Relaxed surfaces of GeSn3O8 (P2/m)

Miller indices refer to the conventional cell with roughly a = 9.3 Å, b = 3.1 Å, c = 4.7 Å, beta = 90.3°. A slab's termination, or an adsorbate's site, needn't be the most stable one. Unless it was free, the lattice is the bulk crystal's, which may come from another functional.

A (20-1) slab (4 Ge, 32 O and 12 Sn atoms), relaxed in r2SCAN:
48
Lattice="3.129 0 0 0 13.1335 0 0 0 26.8769" pbc="T T F"
O 1.565 6.577 7.014
O 1.565 13.131 7.192
O 0 4.427 8.233
Sn 0 6.585 8.202
Ge 0 13.115 8.2
O 0 1.9 8.309
O 0 8.713 8.314
O 0 11.215 8.327
Sn 1.565 3.177 8.558
Sn 1.565 9.956 8.672
O 1.565 13.093 9.603
O 1.565 6.605 9.664
O 1.565 3.298 10.541
O 1.565 9.87 10.659
Sn 1.565 13.061 11.612
O 0 1.251 11.738
Sn 1.565 6.667 11.702
O 0 5.352 11.78
O 0 8.011 11.793
O 0 11.713 11.784
Sn 0 3.298 11.896
Ge 0 9.865 11.909
O 1.565 9.844 13.064
O 1.565 3.32 13.174
O 1.565 0.001 13.703
O 1.565 6.61 13.813
Sn 0 0.023 14.98
Ge 0 6.59 14.968
O 0 2.07 15.139
O 0 4.742 15.092
O 0 8.444 15.084
O 0 11.103 15.097
Sn 1.565 9.787 15.175
Sn 1.565 3.394 15.265
O 1.565 6.585 16.218
O 1.565 0.024 16.336
O 1.565 9.85 17.213
O 1.565 3.362 17.274
Sn 1.565 6.499 18.205
Sn 1.565 0.145 18.319
O 0 5.24 18.55
O 0 1.421 18.568
O 0 7.741 18.563
O 0 12.027 18.644
Ge 0 3.34 18.676
Sn 0 9.87 18.675
O 1.565 3.324 19.684
O 1.565 9.878 19.863

A (201) slab (4 Ge, 32 O and 12 Sn atoms), relaxed in r2SCAN:
48
Lattice="3.129 0 0 0 13.2845 0 0 0 26.9734" pbc="T T F"
O 0 0.091 7.023
O 0 6.539 7.27
Sn 1.565 0.043 8.21
O 1.565 11.194 8.308
Sn 1.565 6.568 8.448
O 1.565 8.683 8.433
O 1.565 2.153 8.486
O 1.565 4.458 8.547
Sn 0 9.952 8.675
Ge 0 3.303 8.773
O 0 13.24 9.665
O 0 6.626 9.924
O 0 3.32 10.552
O 0 9.914 10.671
Sn 0 13.254 11.684
O 1.565 1.301 11.788
O 1.565 5.409 11.817
Ge 0 6.622 11.751
O 1.565 7.829 11.845
O 1.565 11.928 11.824
Sn 1.565 3.356 11.922
Sn 1.565 9.878 12.019
O 0 3.313 13.191
O 0 9.915 13.324
O 0 6.628 13.65
O 0 13.23 13.783
Sn 1.565 6.665 14.954
O 1.565 4.616 15.149
O 1.565 8.714 15.129
Sn 1.565 13.187 15.051
O 1.565 1.958 15.185
Ge 0 9.922 15.223
O 1.565 11.134 15.157
Sn 0 3.289 15.29
O 0 6.629 16.302
O 0 13.223 16.422
O 0 9.917 17.05
O 0 3.304 17.309
Ge 0 13.24 18.2
Sn 0 6.592 18.299
O 1.565 12.085 18.427
O 1.565 1.105 18.487
O 1.565 7.86 18.541
Sn 1.565 9.975 18.525
O 1.565 5.349 18.665
Sn 1.565 3.216 18.764
O 0 10.004 19.704
O 0 3.168 19.95

A (100) slab (2 Ge, 16 O and 6 Sn atoms), relaxed in r2SCAN with the first 13 atoms held:
24
Lattice="3.129 0 0 0 4.6613 0 0 0 32.4413" pbc="T T F"
O 0 3.235 11.445
O 1.565 0.756 11.927
Ge 0 4.554 12.758
O 1.565 3.691 13.589
O 0 1.212 14.072
Sn 1.565 2.179 14.994
O 0 3.076 15.944
O 1.565 0.763 16.497
Sn 0 4.501 17.437
O 1.565 3.578 18.376
O 0 1.265 18.93
Sn 1.565 2.162 19.88
O 0 3.128 20.802
O 1.565 0.614 7.005
Sn 0 0.005 8.061
O 1.565 3.57 8.941
O 0 1.323 9.606
Sn 1.565 2.268 10.523
O 1.565 0.656 21.295
Ge 0 4.446 22.118
O 1.565 3.553 22.927
O 0 1.002 23.499
Sn 1.565 2.129 24.369
O 0 2.674 25.449

A (001) slab (3 Ge, 24 O and 9 Sn atoms), relaxed in r2SCAN with the first 14 atoms held:
36
Lattice="3.129 0 0 0 9.3581 0 0 0 27.8408" pbc="T T F"
O 0 1.405 11.379
O 1.565 3.836 11.801
O 1.565 8.624 11.859
Ge 0 0.107 12.713
Sn 0 4.786 12.713
O 1.565 0.948 13.567
O 1.565 5.735 13.625
O 0 8.166 14.048
O 0 3.309 14.155
Sn 1.565 7.255 15.024
Sn 1.565 2.369 15.063
O 0 6.316 15.932
O 0 1.458 16.04
O 1.565 3.889 16.462
O 1.565 4.087 6.936
O 1.565 8.761 7.133
Sn 0 4.681 7.994
Ge 0 9.309 8.054
O 1.565 1.02 8.848
O 1.565 5.817 8.847
O 0 8.149 9.438
O 0 3.317 9.507
Sn 1.565 2.331 10.399
Sn 1.565 7.184 10.369
O 0 6.242 11.261
O 1.565 8.671 16.519
Ge 0 0.163 17.362
Sn 0 4.835 17.385
O 1.565 1.047 18.175
O 1.565 5.816 18.29
O 0 8.314 18.749
O 0 3.506 18.944
Sn 1.565 2.338 19.741
Sn 1.565 7.268 19.702
O 0 1.692 20.779
O 0 6.762 20.797
